Relaxed structures from a DFT study of Ni(iPr-dad) adsorbed on Si-terminated NiSi2(111)

They can include metastable forms and reference structures, such as a clean host or a free molecule. Learned potentials proposed many of the starting structures, and made any amorphous part.

A slab (C8H16N2Ni49Si96), relaxed in rev-vdW-DF2 with the first 72 atoms held:
171
Lattice="13.3188 0 0 -6.6594 11.5344 0 0 0 30" pbc="T T F"
Si 2.22 0 6
Si 8.879 0 6
Si -1.11 1.922 6
Si 5.549 1.922 6
Si 2.22 3.845 6
Si 8.879 3.845 6
Si -1.11 5.767 6
Si 5.55 5.767 6
Si -4.44 7.69 6
Si 2.22 7.69 6
Si -1.11 9.612 6
Si 5.55 9.612 6
Ni 4.44 0 6.785
Ni 11.099 0 6.785
Ni 1.11 1.922 6.785
Ni 7.769 1.922 6.785
Ni -2.22 3.845 6.785
Ni 4.44 3.845 6.785
Ni 1.11 5.767 6.785
Ni 7.769 5.767 6.785
Ni -2.22 7.69 6.785
Ni 4.44 7.69 6.785
Ni -5.549 9.612 6.785
Ni 1.11 9.612 6.785
Si 0 0 7.57
Si 6.659 0 7.57
Si 3.33 1.922 7.57
Si 9.989 1.922 7.57
Si 0 3.845 7.57
Si 6.659 3.845 7.57
Si -3.33 5.767 7.57
Si 3.33 5.767 7.57
Si 0 7.69 7.57
Si 6.659 7.69 7.57
Si -3.33 9.612 7.57
Si 3.33 9.612 7.57
Si 4.44 0 9.139
Si 11.099 0 9.139
Si 1.11 1.922 9.139
Si 7.769 1.922 9.139
Si -2.22 3.845 9.139
Si 4.44 3.845 9.139
Si 1.11 5.767 9.139
Si 7.769 5.767 9.139
Si -2.22 7.69 9.139
Si 4.44 7.69 9.139
Si -5.549 9.612 9.139
Si 1.11 9.612 9.139
Ni 0 0 9.924
Ni 6.659 0 9.924
Ni 3.33 1.922 9.924
Ni 9.989 1.922 9.924
Ni 0 3.845 9.924
Ni 6.659 3.845 9.924
Ni -3.33 5.767 9.924
Ni 3.33 5.767 9.924
Ni 0 7.69 9.924
Ni 6.659 7.69 9.924
Ni -3.33 9.612 9.924
Ni 3.33 9.612 9.924
Si 2.22 0 10.709
Si 8.879 0 10.709
Si -1.11 1.922 10.709
Si 5.549 1.922 10.709
Si 2.22 3.845 10.709
Si 8.879 3.845 10.709
Si -1.11 5.767 10.709
Si 5.55 5.767 10.709
Si -4.44 7.69 10.709
Si 2.22 7.69 10.709
Si -1.11 9.612 10.709
Si 5.55 9.612 10.709
Si 0.015 0.011 12.279
Si 6.651 0.011 12.272
Si 3.337 1.933 12.277
Si 9.996 1.946 12.275
Si 0.008 3.86 12.277
Si 6.657 3.863 12.283
Si -3.327 5.773 12.282
Si 3.331 5.783 12.281
Si -0.002 7.693 12.283
Si 6.667 7.697 12.275
Si -3.322 9.623 12.276
Si 3.337 9.609 12.276
Ni 8.878 0.008 13.006
Ni -1.103 1.939 13.049
Ni 2.231 0.008 13.073
Ni 5.551 1.932 13.075
Ni 2.228 3.853 13.065
Ni 8.875 3.851 13.075
Ni -1.112 5.768 13.081
Ni 5.547 5.787 13.082
Ni -4.433 7.7 13.063
Ni 2.215 7.701 13.077
Ni -1.108 9.621 13.076
Ni 5.558 9.614 13.051
Si 11.104 0.007 13.799
Si 7.775 1.918 13.849
Si 4.438 0.006 13.874
Si 1.111 1.932 13.855
Si 11.094 3.841 13.877
Si 4.44 3.856 13.859
Si 1.11 5.771 13.863
Si 7.77 5.776 13.862
Si -2.22 7.691 13.857
Si 4.433 7.708 13.883
Si -5.548 9.613 13.855
Si 1.115 9.628 13.852
Si 8.916 0.013 15.326
Si -1.07 1.936 15.433
Si 2.227 3.868 15.448
Si -4.431 7.694 15.446
Si 5.59 9.618 15.435
Si 2.22 0.013 15.455
Si 5.558 1.933 15.457
Si 8.88 3.856 15.472
Si -1.109 5.774 15.466
Si 5.549 5.785 15.468
Si 2.22 7.707 15.475
Si -1.102 9.629 15.456
Ni 11.123 0.01 16.066
Ni 7.796 1.906 16.14
Ni 1.133 9.659 16.145
Ni 4.428 0.013 16.197
Ni 1.128 1.942 16.168
Ni -2.213 3.842 16.186
Ni 4.445 3.857 16.169
Ni 1.114 5.778 16.171
Ni 7.773 5.784 16.169
Ni -2.213 7.702 16.165
Ni 4.444 7.717 16.194
Ni -5.53 9.617 16.167
Si 13.306 0.011 16.913
Si 3.331 1.946 16.905
Si 0.003 3.849 16.915
Si 6.667 3.844 16.912
Si -3.326 5.771 16.921
Si 3.334 5.788 16.925
Si 0.009 7.718 16.908
Si 6.662 7.709 16.917
Si -3.326 9.613 16.906
Si 6.561 0.013 16.964
Si 10.057 1.899 16.964
Si 3.394 9.664 16.972
Ni 8.676 0.021 17.672
N 9.743 1.462 18.742
N 3.069 10.114 18.747
H 8.545 3.163 18.799
H 1.829 8.446 18.822
C 10.703 0.69 19.456
C 9.087 2.553 19.546
H 10.894 3.781 19.548
C 4.039 10.88 19.458
H 4.163 7.771 19.565
C 2.391 9.047 19.562
H 11.482 1.228 20.005
H 7.309 1.385 19.971
H 0.645 10.265 19.987
H 4.813 10.337 20.008
C 10.106 3.454 20.244
C 3.389 8.126 20.263
C 8.065 1.973 20.513
C 1.388 9.662 20.529
H 9.594 4.352 20.617
H 2.855 7.246 20.65
H 7.553 2.786 21.049
H 10.573 2.955 21.107
H 3.875 8.621 21.117
H 0.859 8.867 21.075
H 8.55 1.322 21.256
H 1.894 10.307 21.264

A slab (C8H16N2Ni49Si96), relaxed in rev-vdW-DF2 with the first 72 atoms held:
171
Lattice="13.3188 0 0 -6.6594 11.5344 0 0 0 30" pbc="T T F"
Si 2.22 0 6
Si 8.879 0 6
Si -1.11 1.922 6
Si 5.549 1.922 6
Si 2.22 3.845 6
Si 8.879 3.845 6
Si -1.11 5.767 6
Si 5.55 5.767 6
Si -4.44 7.69 6
Si 2.22 7.69 6
Si -1.11 9.612 6
Si 5.55 9.612 6
Ni 4.44 0 6.785
Ni 11.099 0 6.785
Ni 1.11 1.922 6.785
Ni 7.769 1.922 6.785
Ni -2.22 3.845 6.785
Ni 4.44 3.845 6.785
Ni 1.11 5.767 6.785
Ni 7.769 5.767 6.785
Ni -2.22 7.69 6.785
Ni 4.44 7.69 6.785
Ni -5.549 9.612 6.785
Ni 1.11 9.612 6.785
Si 0 0 7.57
Si 6.659 0 7.57
Si 3.33 1.922 7.57
Si 9.989 1.922 7.57
Si 0 3.845 7.57
Si 6.659 3.845 7.57
Si -3.33 5.767 7.57
Si 3.33 5.767 7.57
Si 0 7.69 7.57
Si 6.659 7.69 7.57
Si -3.33 9.612 7.57
Si 3.33 9.612 7.57
Si 4.44 0 9.139
Si 11.099 0 9.139
Si 1.11 1.922 9.139
Si 7.769 1.922 9.139
Si -2.22 3.845 9.139
Si 4.44 3.845 9.139
Si 1.11 5.767 9.139
Si 7.769 5.767 9.139
Si -2.22 7.69 9.139
Si 4.44 7.69 9.139
Si -5.549 9.612 9.139
Si 1.11 9.612 9.139
Ni 0 0 9.924
Ni 6.659 0 9.924
Ni 3.33 1.922 9.924
Ni 9.989 1.922 9.924
Ni 0 3.845 9.924
Ni 6.659 3.845 9.924
Ni -3.33 5.767 9.924
Ni 3.33 5.767 9.924
Ni 0 7.69 9.924
Ni 6.659 7.69 9.924
Ni -3.33 9.612 9.924
Ni 3.33 9.612 9.924
Si 2.22 0 10.709
Si 8.879 0 10.709
Si -1.11 1.922 10.709
Si 5.549 1.922 10.709
Si 2.22 3.845 10.709
Si 8.879 3.845 10.709
Si -1.11 5.767 10.709
Si 5.55 5.767 10.709
Si -4.44 7.69 10.709
Si 2.22 7.69 10.709
Si -1.11 9.612 10.709
Si 5.55 9.612 10.709
Si 0.012 0.022 12.274
Si 6.664 0.014 12.278
Si 3.334 1.933 12.281
Si 9.989 1.944 12.284
Si 0.008 3.857 12.279
Si 6.665 3.862 12.28
Si -3.321 5.78 12.279
Si 3.332 5.769 12.284
Si 0.016 7.704 12.281
Si 6.67 7.685 12.273
Si -3.312 9.62 12.285
Si 3.32 9.621 12.268
Ni 5.545 9.617 12.985
Ni 2.225 0.007 13.063
Ni 8.879 0.01 13.067
Ni -1.105 1.935 13.062
Ni 5.554 1.938 13.066
Ni 2.219 3.842 13.085
Ni 8.879 3.868 13.079
Ni -1.097 5.783 13.065
Ni 5.55 5.774 13.067
Ni -4.432 7.693 13.058
Ni 2.236 7.697 13.084
Ni -1.091 9.622 13.076
Si 11.104 0.003 13.829
Si 7.767 9.609 13.829
Si 4.44 0.007 13.858
Si 1.107 1.914 13.89
Si 7.773 1.932 13.852
Si -2.214 3.854 13.857
Si 4.444 3.86 13.868
Si 1.12 5.773 13.861
Si 7.761 5.787 13.896
Si -2.223 7.696 13.858
Si 4.46 7.695 13.89
Si 1.119 9.617 13.883
Si 5.572 9.641 15.258
Si 5.551 1.939 15.444
Si -1.09 5.788 15.443
Si 2.241 0.008 15.46
Si 8.891 0.022 15.455
Si -1.107 1.961 15.457
Si 2.22 3.844 15.466
Si 8.875 3.881 15.463
Si 5.564 5.791 15.477
Si -4.437 7.706 15.466
Si 2.25 7.712 15.469
Si -1.09 9.629 15.459
Ni 11.114 0.037 16.109
Ni -5.538 9.622 16.104
Ni 4.459 0.015 16.167
Ni 1.11 1.922 16.21
Ni 7.771 1.947 16.158
Ni -2.216 3.886 16.164
Ni 4.439 3.852 16.175
Ni 1.128 5.781 16.171
Ni 7.755 5.815 16.22
Ni -2.2 7.708 16.165
Ni 4.469 7.696 16.202
Ni 1.133 9.631 16.211
Si 6.672 0.027 16.899
Si 3.332 1.923 16.921
Si 10 1.938 16.896
Si 0.003 3.857 16.917
Si 6.664 3.863 16.894
Si -3.321 5.802 16.886
Si 3.349 5.785 16.895
Si 0.012 7.7 16.897
Si -3.343 9.624 16.913
Si 3.297 9.625 16.979
Si -6.616 11.525 17.012
Si 6.825 7.738 17.327
Ni 5.491 9.599 17.453
N 6.445 10.87 18.755
H 5.724 5.522 18.941
H 11.481 0.616 18.969
N 7.211 7.87 19.077
H 8.305 5.211 19.278
C -5.753 10.311 19.438
H 0.265 1.885 19.59
C 7.868 8.999 19.574
C 12.229 0.174 19.652
C 5.743 6.058 19.904
H 4.892 6.755 19.927
H -5.077 11.026 19.919
C 7.061 6.797 20.105
H 4.265 10.042 20.137
C 8.261 5.851 20.171
H 9.208 6.408 20.241
H -4.571 8.784 20.2
C -0.327 1.315 20.323
H 5.607 5.305 20.696
C 4.841 10.823 20.656
H -1.047 2.007 20.785
H 0.344 0.956 21.117
H 8.18 5.202 21.056
H 6.992 7.332 21.069
H 5.554 10.335 21.338
H 4.146 11.428 21.256

A slab (C8H16N2Ni49Si96), relaxed in rev-vdW-DF2 with the first 72 atoms held:
171
Lattice="13.3188 0 0 -6.6594 11.5344 0 0 0 30" pbc="T T F"
Si 2.22 0 6
Si 8.879 0 6
Si -1.11 1.922 6
Si 5.549 1.922 6
Si 2.22 3.845 6
Si 8.879 3.845 6
Si -1.11 5.767 6
Si 5.55 5.767 6
Si -4.44 7.69 6
Si 2.22 7.69 6
Si -1.11 9.612 6
Si 5.55 9.612 6
Ni 4.44 0 6.785
Ni 11.099 0 6.785
Ni 1.11 1.922 6.785
Ni 7.769 1.922 6.785
Ni -2.22 3.845 6.785
Ni 4.44 3.845 6.785
Ni 1.11 5.767 6.785
Ni 7.769 5.767 6.785
Ni -2.22 7.69 6.785
Ni 4.44 7.69 6.785
Ni -5.549 9.612 6.785
Ni 1.11 9.612 6.785
Si 0 0 7.57
Si 6.659 0 7.57
Si 3.33 1.922 7.57
Si 9.989 1.922 7.57
Si 0 3.845 7.57
Si 6.659 3.845 7.57
Si -3.33 5.767 7.57
Si 3.33 5.767 7.57
Si 0 7.69 7.57
Si 6.659 7.69 7.57
Si -3.33 9.612 7.57
Si 3.33 9.612 7.57
Si 4.44 0 9.139
Si 11.099 0 9.139
Si 1.11 1.922 9.139
Si 7.769 1.922 9.139
Si -2.22 3.845 9.139
Si 4.44 3.845 9.139
Si 1.11 5.767 9.139
Si 7.769 5.767 9.139
Si -2.22 7.69 9.139
Si 4.44 7.69 9.139
Si -5.549 9.612 9.139
Si 1.11 9.612 9.139
Ni 0 0 9.924
Ni 6.659 0 9.924
Ni 3.33 1.922 9.924
Ni 9.989 1.922 9.924
Ni 0 3.845 9.924
Ni 6.659 3.845 9.924
Ni -3.33 5.767 9.924
Ni 3.33 5.767 9.924
Ni 0 7.69 9.924
Ni 6.659 7.69 9.924
Ni -3.33 9.612 9.924
Ni 3.33 9.612 9.924
Si 2.22 0 10.709
Si 8.879 0 10.709
Si -1.11 1.922 10.709
Si 5.549 1.922 10.709
Si 2.22 3.845 10.709
Si 8.879 3.845 10.709
Si -1.11 5.767 10.709
Si 5.55 5.767 10.709
Si -4.44 7.69 10.709
Si 2.22 7.69 10.709
Si -1.11 9.612 10.709
Si 5.55 9.612 10.709
Si 0.013 0.009 12.279
Si 6.668 0.003 12.273
Si 3.323 1.932 12.273
Si 10.009 1.933 12.278
Si 0.013 3.858 12.281
Si 6.668 3.863 12.273
Si -3.322 5.779 12.275
Si 3.329 5.785 12.278
Si 0.003 7.712 12.283
Si 6.663 7.691 12.284
Si -3.331 9.614 12.278
Si 3.337 9.622 12.274
Ni 5.549 1.932 13.009
Ni 2.227 0.003 13.063
Ni 8.889 0.009 13.062
Ni -1.089 1.932 13.076
Ni 2.228 3.857 13.063
Ni 8.889 3.853 13.061
Ni -1.102 5.783 13.062
Ni 5.545 5.763 13.082
Ni -4.439 7.688 13.079
Ni 2.221 7.71 13.077
Ni -1.116 9.636 13.084
Ni 5.557 9.618 13.062
Si 11.107 0.005 13.845
Si 7.767 1.928 13.824
Si -2.21 3.853 13.845
Si 4.427 0.019 13.893
Si 1.137 1.927 13.88
Si 4.429 3.839 13.887
Si 1.12 5.768 13.856
Si 7.768 5.766 13.873
Si -2.218 7.701 13.857
Si 4.442 7.692 13.857
Si -5.539 9.622 13.858
Si 1.108 9.623 13.873
Si 5.549 1.935 15.292
Si 8.899 0.009 15.441
Si 8.902 3.858 15.438
Si -1.104 5.795 15.437
Si 5.557 9.611 15.436
Si 2.238 0.017 15.477
Si -1.075 1.932 15.455
Si 2.239 3.853 15.475
Si 5.542 5.762 15.465
Si -4.43 7.697 15.461
Si 2.228 7.706 15.461
Si -1.115 9.645 15.468
Ni 11.118 0.008 16.149
Ni 7.773 1.934 16.11
Ni -2.199 3.861 16.149
Ni 4.435 0.039 16.212
Ni 1.162 1.933 16.189
Ni 4.437 3.834 16.209
Ni 1.118 5.791 16.16
Ni 7.778 5.772 16.189
Ni -2.214 7.713 16.165
Ni 4.446 7.693 16.165
Ni -5.542 9.609 16.159
Ni 1.119 9.63 16.189
Si 10.003 1.935 16.887
Si 0.017 3.871 16.859
Si 6.684 3.873 16.886
Si -3.312 5.777 16.907
Si 3.333 5.767 16.936
Si 0.005 7.703 16.9
Si 6.663 7.698 16.9
Si -3.327 9.64 16.931
Si 3.347 9.626 16.904
Si -6.643 11.528 16.869
Si 0.025 11.522 16.901
Si 3.254 1.98 17.399
Ni 5.556 1.929 17.564
H 0.8 1.851 18.665
H 7.925 1.783 18.965
N 2.792 2.08 19.18
N 5.918 2.031 19.407
C 1.362 1.942 19.605
H 1.069 4.096 19.746
H 7.64 4.093 19.833
H -5.14 11.319 19.828
C 7.324 1.94 19.874
C 3.621 2.273 20.235
C 5.011 2.258 20.349
C 0.837 3.186 20.321
H 0.512 11.341 20.267
C 1.148 0.653 20.394
H -0.257 3.111 20.412
C 7.808 3.243 20.512
H 0.073 0.506 20.576
H 8.888 3.175 20.709
C 7.524 0.718 20.772
H 8.595 0.594 20.994
H 3.116 2.433 21.19
H 1.247 3.301 21.336
H 1.66 0.676 21.369
H 5.364 2.423 21.373
H 7.302 3.456 21.465
H 6.985 0.816 21.727
